Relaxed surfaces of Cu2S (Pn-3m)

Miller indices refer to the conventional cell with roughly a = 4.9 Å. A slab's termination, or an adsorbate's site, needn't be the most stable one. Unless it was free, the lattice is the bulk crystal's, which may come from another functional.

A (110) slab (40 Cu and 20 S atoms), relaxed in r2SCAN+rVV10 with the first 32 atoms held:
60
Lattice="8.4627 0 0 2.8209 7.9787 0 0 0 31.4143" pbc="T T F"
Cu 5.642 0.997 12.252
S 2.116 2.992 12.252
S 6.347 2.992 12.252
Cu 8.463 2.992 12.252
Cu 2.821 4.987 12.252
S 3.526 6.981 12.252
Cu 5.642 6.981 12.252
S 7.757 6.981 12.252
Cu 0 0 13.98
Cu 2.821 1.995 13.98
Cu 5.642 3.989 13.98
Cu 8.463 5.984 13.98
S 3.526 0.997 15.707
Cu 5.642 0.997 15.707
S 7.757 0.997 15.707
Cu 8.463 2.992 15.707
Cu 2.821 4.987 15.707
S 4.937 4.987 15.707
S 9.168 4.987 15.707
Cu 5.642 6.981 15.707
Cu 0 0 17.435
Cu 2.821 1.995 17.435
Cu 5.642 3.989 17.435
Cu 8.463 5.984 17.435
Cu 5.642 0.997 19.162
S 2.116 2.992 19.162
S 6.347 2.992 19.162
Cu 8.463 2.992 19.162
Cu 2.821 4.987 19.162
S 3.526 6.981 19.162
Cu 5.642 6.981 19.162
S 7.757 6.981 19.162
S 8.019 1.072 8.841
S 8.912 4.912 8.848
S 3.926 0.782 9.046
S 4.543 5.202 9.047
Cu 7.977 6.868 9.043
Cu 3.304 7.09 9.031
Cu 6.001 1.12 9.621
Cu 2.469 4.859 9.624
Cu 5.638 6.986 9.725
Cu 8.475 2.988 9.752
Cu 3.079 1.576 10.88
Cu 5.374 4.412 10.889
Cu 8.326 0.606 10.977
Cu 8.619 5.379 10.987
Cu 5.116 4.32 20.437
Cu 8.981 5.635 20.428
Cu 8.154 0.393 20.525
Cu 3.13 1.611 20.534
Cu 5.639 1.002 21.689
Cu 2.821 4.974 21.663
Cu 8.701 3.281 21.791
Cu 5.406 6.684 21.793
S 3.596 0.549 22.368
S 7.685 1.44 22.368
Cu 6.319 3.237 22.384
Cu 7.792 6.737 22.372
S 4.779 4.765 22.573
S 9.324 5.203 22.566

A (110) slab (20 Cu and 10 S atoms), relaxed in r2SCAN+rVV10 with the first 12 atoms held:
30
Lattice="4.8859 0 0 0 6.9097 0 0 0 29.6869" pbc="T T F"
S 1.221 0 12.252
Cu 2.443 1.727 12.252
S 3.664 3.455 12.252
Cu 2.443 5.182 12.252
Cu 0 0 13.98
Cu 0 3.455 13.98
S 3.664 0 15.707
Cu 2.443 1.727 15.707
S 1.221 3.455 15.707
Cu 2.443 5.182 15.707
Cu 0 0 17.435
Cu 0 3.455 17.435
S 3.516 0 8.922
S 1.37 3.455 8.922
Cu 0.874 0 8.987
Cu 4.012 3.455 8.987
Cu 2.443 1.727 9.711
Cu 2.443 5.182 9.711
Cu 4.274 0 11.015
Cu 0.611 3.455 11.015
S 1.294 0 19.091
S 3.592 3.455 19.091
Cu 2.443 1.727 19.538
Cu 2.443 5.182 19.538
Cu 0.364 0 21.03
Cu 4.522 3.455 21.03
Cu 2.443 1.727 22.053
Cu 2.443 5.182 22.053
S 3.649 0 22.426
S 1.237 3.455 22.426

A (100) slab (24 Cu and 12 S atoms), relaxed in r2SCAN+rVV10 with the first 16 atoms held:
36
Lattice="4.8859 0 0 0 9.7718 0 0 0 28.7978" pbc="T T F"
Cu 2.443 0 11.956
Cu 0 2.443 11.956
Cu 2.443 4.886 11.956
Cu 0 7.329 11.956
S 3.664 1.221 13.177
S 3.664 6.107 13.177
Cu 0 0 14.399
Cu 2.443 2.443 14.399
Cu 0 4.886 14.399
Cu 2.443 7.329 14.399
S 1.221 3.664 15.62
S 1.221 8.55 15.62
Cu 2.443 0 16.842
Cu 0 2.443 16.842
Cu 2.443 4.886 16.842
Cu 0 7.329 16.842
S 3.293 1.641 8.368
S 3.293 6.527 8.368
Cu 2.227 0.046 9.346
Cu 2.227 4.932 9.346
Cu 1.844 2.499 9.709
Cu 1.844 7.385 9.709
Cu 4.633 0.788 9.825
Cu 4.633 5.674 9.825
S 0.821 4.053 10.844
S 0.821 8.939 10.844
S 3.264 1.61 17.954
S 3.264 6.496 17.954
Cu 2.19 3.231 18.973
Cu 2.19 8.117 18.973
Cu 4.287 0.056 19.089
Cu 4.287 4.942 19.089
Cu 4.67 2.489 19.452
Cu 4.67 7.375 19.452
S 0.85 4.084 20.43
S 0.85 8.97 20.43
